Relaxed point defects in AgMg2AlTe4 (I-42m)

Each is one defect in a periodic cell, named by the atoms that it adds and removes. Nearby atoms may have rearranged, and its site needn't be the most stable one. Unless it was free, the lattice is the bulk crystal's, which may come from another functional.

One Ag vacancy (Ag11Al12Mg24Te48, charge -1), relaxed in r2SCAN:
95
Lattice="-9.6469 -9.6469 -6.2424 9.6469 -9.6469 -6.2424 6.4313 -6.4313 12.4847" pbc="T T T"
Te -1.627 -17.663 -11.092
Mg -0.043 -16.118 -9.433
Te 1.527 -17.771 -7.784
Te -1.518 -14.4 -7.769
Te 4.898 -14.393 -7.748
Al 0.007 -19.296 -6.274
Ag -3.207 -16.084 -6.251
Ag 3.203 -16.093 -6.261
Al -0.005 -12.87 -6.254
Al 6.452 -12.842 -6.282
Ag 3.228 -9.651 -6.241
Ag -3.226 -9.643 -6.24
Te 1.525 -20.816 -4.744
Te -1.516 -17.774 -4.744
Te 4.902 -17.77 -4.739
Te 1.524 -14.391 -4.739
Te 7.949 -14.383 -4.735
Te -1.525 -11.342 -4.736
Te 4.914 -11.342 -4.734
Te 1.53 -7.958 -4.733
Te -4.911 -7.95 -4.736
Mg 9.696 -12.827 -3.186
Mg -6.468 -9.697 -3.188
Mg 6.477 -9.599 -3.186
Mg 3.219 -19.301 -3.116
Mg -0.004 -16.077 -3.12
Mg 6.437 -16.075 -3.127
Mg -3.218 -12.871 -3.116
Mg 3.224 -12.858 -3.134
Mg -0.001 -9.647 -3.12
Mg -3.226 -6.433 -3.125
Mg 3.215 -6.418 -3.112
Te 4.731 -20.987 -1.505
Te 1.686 -17.602 -1.504
Te 8.126 -17.602 -1.502
Te -1.688 -14.555 -1.492
Te 4.735 -14.554 -1.504
Te -4.754 -11.175 -1.517
Te 1.694 -11.176 -1.506
Te 8.127 -11.173 -1.536
Te -1.691 -8.124 -1.502
Te 4.754 -8.128 -1.526
Te 1.696 -4.735 -1.502
Ag -0.013 -19.276 0.023
Ag 6.43 -19.305 -0.001
Al -3.214 -16.077 0.033
Al 3.208 -16.074 0.012
Al 9.661 -16.071 -0.001
Ag 0 -12.856 0.012
Ag 6.45 -12.854 -0.018
Al -3.223 -9.659 -0.003
Al 3.228 -9.641 -0.009
Ag -0.002 -6.419 0.001
Al 3.198 -3.198 0.042
Te 1.632 -1.635 1.397
Te 1.681 -20.973 1.509
Te 8.128 -20.988 1.501
Te -1.69 -17.598 1.543
Te 4.743 -17.602 1.51
Te 11.182 -17.587 1.523
Te 1.682 -14.552 1.524
Te 8.127 -14.545 1.506
Te -1.703 -11.179 1.52
Te 4.753 -11.171 1.501
Te 1.696 -8.12 1.503
Te 4.756 -4.755 1.506
Mg 3.204 -19.289 3.13
Mg 9.65 -19.305 3.109
Mg 6.435 -16.072 3.122
Mg 3.215 -12.852 3.122
Mg 9.661 -12.861 3.13
Mg 0.003 -9.649 3.119
Mg 6.437 -9.64 3.122
Mg 3.224 -6.428 3.126
Mg 12.903 -16.122 3.19
Mg -0.037 -16.029 3.191
Mg -3.175 -12.9 3.185
Te 1.522 -17.772 4.742
Te 7.959 -17.771 4.732
Te 4.908 -14.381 4.74
Te 11.342 -14.381 4.741
Te 1.538 -11.322 4.739
Te 7.958 -11.331 4.74
Te 4.915 -7.952 4.746
Te 1.527 -4.894 4.726
Te -1.585 -14.441 4.843
Al -0.019 -12.881 6.201
Al 6.429 -12.852 6.256
Al 12.882 -12.88 6.287
Ag 3.22 -9.637 6.257
Ag 3.227 -3.229 6.257
Te 4.914 -11.323 7.771
Te 4.904 -4.906 7.778
Mg 6.386 -9.603 9.435
Te 4.799 -8.059 11.092

Mg in place of one Al atom (Ag12Al11Mg25Te48, charge -1), relaxed in r2SCAN:
96
Lattice="-9.6469 -9.6469 -6.2424 9.6469 -9.6469 -6.2424 6.4313 -6.4313 12.4847" pbc="T T T"
Te -1.68 -17.61 -10.955
Mg 0.055 -16.07 -9.378
Te 1.602 -17.692 -7.826
Te -1.517 -14.389 -7.766
Te 4.917 -14.376 -7.761
Ag 3.225 -16.069 -6.25
Ag 3.217 -22.504 -6.227
Mg 0.005 -19.29 -6.242
Ag -3.193 -16.064 -6.218
Al 0.003 -12.876 -6.247
Al 6.432 -12.865 -6.25
Al -6.432 -12.849 -6.237
Ag 3.192 -9.657 -6.241
Ag -9.636 -9.642 -6.233
Te 7.954 -14.423 -4.774
Te 4.875 -11.352 -4.765
Te -4.858 -7.951 -4.781
Te 4.897 -17.774 -4.723
Te -4.907 -14.371 -4.743
Te 1.521 -14.391 -4.726
Te -7.95 -11.335 -4.734
Te -1.516 -11.334 -4.737
Te 1.53 -7.95 -4.729
Te -1.589 -17.697 -4.649
Mg 3.228 -19.348 -3.098
Mg -0.041 -16.07 -3.102
Mg 6.421 -16.079 -3.131
Mg -3.22 -12.852 -3.119
Mg 3.211 -12.873 -3.126
Mg 9.599 -12.859 -3.142
Mg 6.425 -9.696 -3.133
Mg -6.425 -9.592 -3.142
Mg 0.009 -9.646 -3.12
Mg -3.209 -6.424 -3.128
Mg 3.236 -6.435 -3.114
Te 8.053 -11.24 -1.583
Te 4.784 -20.99 -1.46
Te 1.691 -17.608 -1.51
Te 8.13 -17.581 -1.51
Te 4.724 -14.569 -1.509
Te -1.689 -14.51 -1.469
Te -4.748 -11.166 -1.523
Te 1.709 -11.162 -1.504
Te -1.692 -8.128 -1.512
Te 4.762 -8.113 -1.513
Te 1.703 -4.737 -1.513
Al 3.24 -22.53 0.015
Ag 0.014 -19.301 -0.005
Ag 6.445 -19.261 0.004
Al -3.213 -16.066 0.008
Al 3.205 -16.092 -0.01
Al 9.646 -16.04 -0.003
Ag 6.409 -12.865 -0.039
Ag 0.018 -12.84 0.015
Al -3.236 -9.645 -0.002
Al 3.248 -9.636 0.001
Ag 0.015 -6.441 -0.019
Te 1.705 -20.989 1.507
Te 8.142 -20.95 1.47
Te -1.675 -17.602 1.501
Te 4.74 -17.595 1.51
Te 11.165 -17.581 1.51
Te -4.727 -14.55 1.516
Te 1.7 -14.548 1.507
Te 8.116 -14.531 1.508
Te -1.689 -11.158 1.514
Te 4.762 -11.163 1.512
Te 1.707 -8.11 1.503
Te 11.243 -11.242 1.593
Mg 3.229 -19.297 3.123
Mg 9.652 -19.285 3.117
Mg 0.015 -16.077 3.118
Mg 6.443 -16.065 3.102
Mg 12.87 -16.07 3.127
Mg -3.208 -12.861 3.129
Mg 3.238 -12.852 3.102
Mg 9.694 -12.871 3.138
Mg 0.006 -9.625 3.115
Mg 6.432 -9.597 3.144
Mg 3.218 -6.406 3.126
Te 1.538 -17.768 4.732
Te 7.945 -17.767 4.723
Te -1.506 -14.385 4.736
Te 4.923 -14.38 4.722
Te 1.541 -11.327 4.712
Te 7.96 -11.338 4.734
Te 1.524 -4.884 4.72
Te 11.342 -14.42 4.778
Te 4.876 -7.941 4.772
Ag 3.245 -16.081 6.219
Al 6.446 -12.853 6.236
Al 0.023 -12.848 6.233
Ag 3.204 -9.643 6.258
Te 4.917 -11.328 7.748
Mg 6.445 -9.64 9.363
Te 4.753 -8.117 10.979
